Relaxed surfaces of LuTe4Zn2Cu (R3m)

Miller indices refer to the conventional cell with roughly a = 4.3 Å, c = 41.6 Å. A slab's termination, or an adsorbate's site, needn't be the most stable one. Unless it was free, the lattice is the bulk crystal's, which may come from another functional.

A (0 1 -1 14) slab (5 Cu, 5 Lu, 20 Te and 10 Zn atoms), relaxed in r2SCAN+rVV10 with the first 10 atoms held:
40
Lattice="4.2854 0 0 0 22.3603 0 0 0 25.6738" pbc="T T F"
Te 2.143 17.992 11.012
Te 0 11.07 12.315
Zn 2.143 6.505 12.592
Te 0 5.02 12.729
Lu 2.143 13.079 12.819
Zn 2.143 19.621 13.007
Cu 2.143 0.563 13.139
Te 0 21.289 13.094
Te 0 15.117 13.359
Te 2.143 8.196 14.662
Te 0 16.849 7.537
Te 0 10.621 7.829
Te 0 20.849 7.774
Te 0 4.568 7.876
Lu 2.143 18.795 8.2
Zn 2.143 11.843 8.505
Cu 2.143 5.877 8.896
Zn 2.143 3.549 9.458
Zn 0 0.216 9.582
Te 2.143 13.966 9.95
Zn 0 9.448 10.181
Cu 0 5.064 10.272
Te 2.143 7.905 10.36
Lu 0 15.99 10.364
Te 2.143 1.305 10.625
Te 2.143 2.189 15.027
Zn 0 17.042 15.194
Zn 0 3.661 15.264
Lu 0 10.07 15.361
Te 2.143 18.681 15.482
Cu 0 21.263 15.568
Te 2.143 12.133 15.698
Cu 2.143 16.526 16.706
Zn 2.143 0.449 16.947
Zn 2.143 14.154 17.118
Te 0 5.181 17.327
Lu 2.143 7.235 17.401
Te 0 15.561 17.922
Te 0 21.769 17.956
Te 0 9.193 18.158

A (11-20) slab (5 Cu, 5 Lu, 20 Te and 10 Zn atoms), relaxed in r2SCAN+rVV10:
40
Lattice="7.4224 0 0 2.4741 14.1433 0 0 0 23.8107" pbc="T T F"
Te 5.013 1.526 7.329
Te 7.521 9.016 7.405
Te 4.852 12.537 7.393
Te 2.466 5.124 7.471
Lu 2.472 14.11 7.982
Zn 5.293 10.058 8.126
Zn 4.636 3.873 8.256
Cu 8.11 6.806 8.459
Cu 3.022 6.494 9.551
Lu 6.162 14.119 9.619
Zn 1.186 4.446 9.685
Te 6.134 5.457 9.714
Zn 8.576 9.647 9.682
Te 1.26 1.765 9.827
Te 3.667 8.924 9.771
Te 8.587 12.384 9.834
Te 4.911 1.655 11.905
Zn 5.121 4.268 11.905
Te 2.571 5.312 11.905
Cu 7.495 6.308 11.905
Te 7.402 8.854 11.905
Zn 4.923 9.756 11.905
Te 4.986 12.476 11.905
Lu 2.472 14.116 11.905
Te 1.26 1.765 13.984
Te 3.667 8.924 14.04
Te 8.587 12.384 13.977
Zn 1.186 4.446 14.126
Te 6.134 5.457 14.097
Zn 8.576 9.647 14.128
Lu 6.162 14.119 14.192
Cu 3.022 6.494 14.26
Cu 8.11 6.806 15.352
Zn 4.636 3.873 15.555
Zn 5.293 10.058 15.685
Lu 2.472 14.11 15.829
Te 2.466 5.124 16.34
Te 7.521 9.016 16.406
Te 4.852 12.537 16.418
Te 5.013 1.526 16.482

A (01-18) slab (4 Cu, 4 Lu, 16 Te and 8 Zn atoms), relaxed in r2SCAN+rVV10 with the first 12 atoms held:
32
Lattice="4.2854 0 0 0 17.262 0 0 0 26.5021" pbc="T T F"
Cu 2.143 16.156 11.367
Te 0 14.57 11.767
Zn 2.143 12.941 12.138
Zn 0 2.335 12.265
Te 2.143 0.943 12.801
Lu 2.143 6.596 13.737
Te 0 8.703 13.701
Te 0 4.525 13.797
Cu 0 14.028 14.408
Te 2.143 12.443 14.808
Zn 0 10.814 15.178
Zn 2.143 0.207 15.306
Te 0 12.911 7.302
Te 0 8.855 7.66
Lu 2.143 10.942 7.884
Te 2.143 16.527 8.669
Zn 0 14.846 8.951
Te 0 2.716 9.634
Cu 0 0.002 9.932
Zn 2.143 4.089 10.021
Lu 0 8.678 10.566
Te 2.143 6.565 10.742
Te 2.143 10.759 10.799
Te 0 16.071 15.855
Lu 0 4.168 16.656
Cu 2.143 14.041 16.72
Te 2.143 6.316 16.847
Te 2.143 2.232 17.092
Zn 2.143 8.844 17.397
Te 0 10.235 17.736
Zn 0 14.913 18.187
Te 2.143 13.997 19.224

A (0 1 -1 11) slab (4 Cu, 4 Lu, 16 Te and 8 Zn atoms), relaxed in r2SCAN+rVV10 with the first 11 atoms held:
32
Lattice="4.2854 0 0 2.1427 19.6267 0 0 0 25.6016" pbc="T T F"
Te 4.285 1.105 10.847
Zn 4.285 12.09 11.116
Te 2.143 10.631 11.429
Cu 4.285 6.256 12.37
Te 2.143 4.628 12.52
Zn 4.285 2.961 12.633
Te 4.285 14.016 12.969
Lu 2.143 16.071 13.229
Te 4.285 18.158 13.521
Zn 2.143 9.516 13.79
Te 4.285 8.058 14.103
Te 4.285 19.33 7.516
Te 2.143 3.752 7.565
Lu 4.285 1.721 8.005
Te 4.285 13.007 8.632
Zn 2.143 5.78 9.056
Zn 2.143 14.296 9.119
Te 4.285 7.078 9.912
Cu 2.143 8.468 10.167
Te 2.143 16.598 10.293
Lu 4.285 18.694 10.39
Cu 2.143 4.939 14.969
Zn 2.143 0.668 15.119
Te 4.285 2.292 15.222
Lu 4.285 13.106 15.706
Te 2.143 11.183 15.937
Zn 4.285 6.569 16.207
Te 2.143 15.173 16.291
Cu 4.285 0.23 16.619
Zn 2.143 17.504 17.145
Te 2.143 5.634 17.311
Te 4.285 18.959 17.888
